Relaxed structures: Fm-3m MgS(100) on Cmce Ta3I7(001)

8 cells of MgS(100) on 1 of Ta3I7(001), with [010] along [1-10]; the film is strained by +3.3% and −0.4% in the plane and −0.6% along its normal. The learned potential PET-MAD placed the film on the substrate, for up to three pairs of terminations. DFT then relaxed up to 6 Å on each side of the interface, with the rest of the substrate held and the rest of the film rigid, and the same atoms of each slab alone.

The interface (56 I, 56 Mg, 56 S and 24 Ta atoms), relaxed in r2SCAN+rVV10:
192
Lattice="10.5116 0 0 0.3796 10.5048 0 0 0 57.6" pbc="T T F"
I 1.857 9.152 6.722
I 9.625 6.599 6.913
I 8.55 10.258 7.05
I 0.45 2.342 7.051
Ta 10.327 8.824 8.715
Ta 1.569 0.478 8.814
Ta 9.437 1.113 9.155
I 4.07 9.453 9.82
I 1.393 6.817 9.908
I 2.848 2.674 10.011
I 8.09 7.811 10.07
I 6.852 1.134 10.281
I 9.53 3.704 10.258
Ta 1.444 9.395 10.997
Ta 0.562 1.659 11.413
Ta 9.217 9.992 11.405
I 4.076 6.673 13.029
I 2.313 0.276 13.108
I 10.531 8.203 13.108
I 1.293 4.109 13.23
I 6.738 9.361 13.23
I 9.142 1.42 13.431
I 5.086 2.951 13.352
I 7.759 5.529 13.352
Ta 3.782 4.746 15.055
Ta 6.012 6.897 15.055
Ta 6.51 4.149 15.46
I 1.784 6.363 16.203
I 4.468 8.952 16.203
I 2.645 2.551 16.379
I 8.246 7.953 16.379
I 6.423 1.553 16.555
I 9.107 4.142 16.555
Ta 4.381 6.356 17.298
Ta 4.88 3.608 17.703
Ta 7.109 5.759 17.703
I 1.749 9.085 19.328
I 3.132 4.976 19.407
I 5.805 7.554 19.407
I 4.153 1.143 19.528
I 9.599 6.396 19.528
I 0.36 2.302 19.65
I 6.815 3.832 19.729
I 8.578 10.228 19.65
Ta 1.664 0.506 21.354
Ta 10.325 8.86 21.354
Ta 9.447 1.104 21.759
I 1.357 6.805 22.502
I 4.042 9.394 22.502
I 2.8 2.701 22.678
I 8.091 7.804 22.678
I 6.85 1.11 22.854
I 9.534 3.7 22.854
Ta 1.444 9.401 23.597
Ta 0.566 1.644 24.002
Ta 9.227 9.999 24.002
I 4.076 6.673 25.626
I 2.313 0.276 25.705
I 10.531 8.203 25.705
I 1.293 4.109 25.827
I 6.738 9.361 25.827
I 5.086 2.951 25.949
I 7.759 5.529 25.949
I 9.142 1.42 26.028
Ta 3.783 4.749 27.661
Ta 5.998 6.893 27.66
Ta 6.525 4.125 28.033
I 1.755 6.388 28.759
I 4.463 8.98 28.787
I 2.654 2.57 29.004
I 8.266 7.96 29.062
I 6.443 1.575 29.188
I 9.117 4.214 29.217
Ta 4.319 6.406 29.891
Ta 6.985 5.761 30.22
Ta 4.882 3.639 30.328
I 3.085 5.019 31.985
I 5.827 7.598 31.992
I 4.19 1.379 32.201
I 6.963 3.908 32.282
S 1.604 1.578 35.318
Mg 4.265 1.588 35.293
S 6.926 1.581 35.319
S 9.617 4.216 35.293
S 1.824 6.824 35.29
S 7.107 6.841 35.347
S 4.551 9.423 35.298
S 9.805 9.446 35.292
S 4.357 4.227 35.365
Mg 9.524 1.577 35.494
Mg 1.721 4.188 35.515
Mg 6.975 4.217 35.505
Mg 4.456 6.827 35.501
Mg 9.72 6.833 35.507
Mg 1.924 9.464 35.483
Mg 7.185 9.476 35.505
Mg 1.649 1.574 37.906
S 4.264 1.571 37.919
Mg 6.881 1.58 37.911
Mg 4.358 4.187 37.927
Mg 9.614 4.201 37.917
Mg 1.833 6.83 37.916
Mg 7.086 6.835 37.932
Mg 4.55 9.468 37.904
Mg 9.808 9.459 37.911
S 9.521 1.577 37.981
S 1.724 4.207 37.987
S 6.996 4.208 37.984
S 4.455 6.833 37.985
S 9.72 6.831 37.985
S 1.92 9.45 37.971
S 7.182 9.459 37.983
S 1.638 1.578 40.533
Mg 4.266 1.578 40.533
S 6.894 1.578 40.533
Mg 9.522 1.578 40.533
Mg 1.733 4.204 40.533
S 4.361 4.204 40.533
Mg 6.989 4.204 40.533
S 9.617 4.204 40.533
S 1.828 6.83 40.533
Mg 4.456 6.83 40.533
S 7.084 6.83 40.533
Mg 9.711 6.83 40.533
Mg 1.923 9.457 40.533
S 4.551 9.457 40.533
Mg 7.178 9.457 40.533
S 9.806 9.457 40.533
Mg 1.638 1.578 43.107
S 4.266 1.578 43.107
Mg 6.894 1.578 43.107
S 9.522 1.578 43.107
S 1.733 4.204 43.107
Mg 4.361 4.204 43.107
S 6.989 4.204 43.107
Mg 9.617 4.204 43.107
Mg 1.828 6.83 43.107
S 4.456 6.83 43.107
Mg 7.084 6.83 43.107
S 9.711 6.83 43.107
S 1.923 9.457 43.107
Mg 4.551 9.457 43.107
S 7.178 9.457 43.107
Mg 9.806 9.457 43.107
S 1.638 1.578 45.68
Mg 4.266 1.578 45.68
S 6.894 1.578 45.68
Mg 9.522 1.578 45.68
Mg 1.733 4.204 45.68
S 4.361 4.204 45.68
Mg 6.989 4.204 45.68
S 9.617 4.204 45.68
S 1.828 6.83 45.68
Mg 4.456 6.83 45.68
S 7.084 6.83 45.68
Mg 9.711 6.83 45.68
Mg 1.923 9.457 45.68
S 4.551 9.457 45.68
Mg 7.178 9.457 45.68
S 9.806 9.457 45.68
S 4.266 1.575 48.224
S 9.521 1.575 48.224
S 1.732 4.201 48.224
S 6.988 4.201 48.224
S 4.455 6.828 48.224
S 9.711 6.828 48.224
S 1.922 9.454 48.224
S 7.178 9.454 48.224
Mg 1.64 1.579 48.298
Mg 6.896 1.579 48.298
Mg 4.363 4.205 48.298
Mg 9.619 4.205 48.298
Mg 1.83 6.831 48.298
Mg 7.086 6.831 48.298
Mg 4.553 9.457 48.298
Mg 9.809 9.457 48.298
Mg 4.266 1.579 50.713
Mg 9.522 1.579 50.713
Mg 1.733 4.205 50.713
Mg 6.989 4.205 50.713
Mg 4.456 6.831 50.713
Mg 9.711 6.831 50.713
Mg 1.923 9.457 50.713
Mg 7.178 9.457 50.713
S 1.638 1.575 50.891
S 6.894 1.575 50.891
S 4.361 4.202 50.891
S 9.616 4.202 50.891
S 1.828 6.828 50.891
S 7.083 6.828 50.891
S 4.55 9.454 50.891
S 9.806 9.454 50.891

The strained slab of Fm-3m MgS(100) alone (56 Mg and 56 S atoms), relaxed in r2SCAN+rVV10:
112
Lattice="10.5116 0 0 0.3796 10.5048 0 0 0 28.8" pbc="T T F"
S 1.631 1.573 6.605
S 6.887 1.573 6.605
S 4.354 4.199 6.605
S 9.609 4.199 6.605
S 1.821 6.825 6.605
S 7.076 6.825 6.605
S 4.543 9.451 6.605
S 9.799 9.451 6.605
Mg 4.259 1.574 6.787
Mg 9.514 1.573 6.787
Mg 1.725 4.199 6.787
Mg 6.981 4.199 6.787
Mg 4.448 6.826 6.787
Mg 9.704 6.825 6.787
Mg 1.915 9.452 6.787
Mg 7.171 9.452 6.787
Mg 1.631 1.573 9.21
Mg 6.887 1.573 9.21
Mg 4.354 4.199 9.21
Mg 9.609 4.199 9.21
Mg 1.821 6.825 9.21
Mg 7.076 6.825 9.21
Mg 4.543 9.452 9.21
Mg 9.799 9.451 9.21
S 4.259 1.573 9.273
S 9.514 1.573 9.273
S 1.726 4.199 9.273
S 6.982 4.199 9.273
S 4.449 6.825 9.273
S 9.704 6.825 9.273
S 1.916 9.451 9.273
S 7.171 9.451 9.273
S 1.631 1.573 11.828
Mg 4.259 1.573 11.828
S 6.887 1.573 11.828
Mg 9.515 1.573 11.828
Mg 1.726 4.2 11.828
S 4.354 4.2 11.828
Mg 6.981 4.2 11.828
S 9.609 4.2 11.828
S 1.821 6.826 11.828
Mg 4.449 6.826 11.828
S 7.076 6.826 11.828
Mg 9.704 6.826 11.828
Mg 1.915 9.452 11.828
S 4.543 9.452 11.828
Mg 7.171 9.452 11.828
S 9.799 9.452 11.828
Mg 1.631 1.573 14.402
S 4.259 1.573 14.402
Mg 6.887 1.573 14.402
S 9.515 1.573 14.402
S 1.726 4.2 14.402
Mg 4.354 4.2 14.402
S 6.981 4.2 14.402
Mg 9.609 4.2 14.402
Mg 1.821 6.826 14.402
S 4.449 6.826 14.402
Mg 7.076 6.826 14.402
S 9.704 6.826 14.402
S 1.915 9.452 14.402
Mg 4.543 9.452 14.402
S 7.171 9.452 14.402
Mg 9.799 9.452 14.402
S 1.631 1.573 16.975
Mg 4.259 1.573 16.975
S 6.887 1.573 16.975
Mg 9.515 1.573 16.975
Mg 1.726 4.2 16.975
S 4.354 4.2 16.975
Mg 6.981 4.2 16.975
S 9.609 4.2 16.975
S 1.821 6.826 16.975
Mg 4.449 6.826 16.975
S 7.076 6.826 16.975
Mg 9.704 6.826 16.975
Mg 1.915 9.452 16.975
S 4.543 9.452 16.975
Mg 7.171 9.452 16.975
S 9.799 9.452 16.975
S 4.258 1.571 19.519
S 9.514 1.571 19.519
S 1.725 4.197 19.519
S 6.981 4.197 19.519
S 4.448 6.823 19.519
S 9.704 6.823 19.519
S 1.915 9.449 19.519
S 7.171 9.449 19.519
Mg 1.633 1.574 19.593
Mg 6.889 1.574 19.593
Mg 4.356 4.2 19.593
Mg 9.612 4.2 19.593
Mg 1.823 6.827 19.593
Mg 7.079 6.827 19.593
Mg 4.546 9.453 19.593
Mg 9.801 9.453 19.593
Mg 4.259 1.574 22.008
Mg 9.515 1.574 22.008
Mg 1.726 4.201 22.008
Mg 6.982 4.201 22.008
Mg 4.449 6.827 22.008
Mg 9.704 6.827 22.008
Mg 1.916 9.453 22.008
Mg 7.171 9.453 22.008
S 1.631 1.571 22.186
S 6.887 1.571 22.186
S 4.353 4.197 22.186
S 9.609 4.197 22.186
S 1.821 6.823 22.186
S 7.076 6.823 22.186
S 4.543 9.45 22.186
S 9.799 9.45 22.186
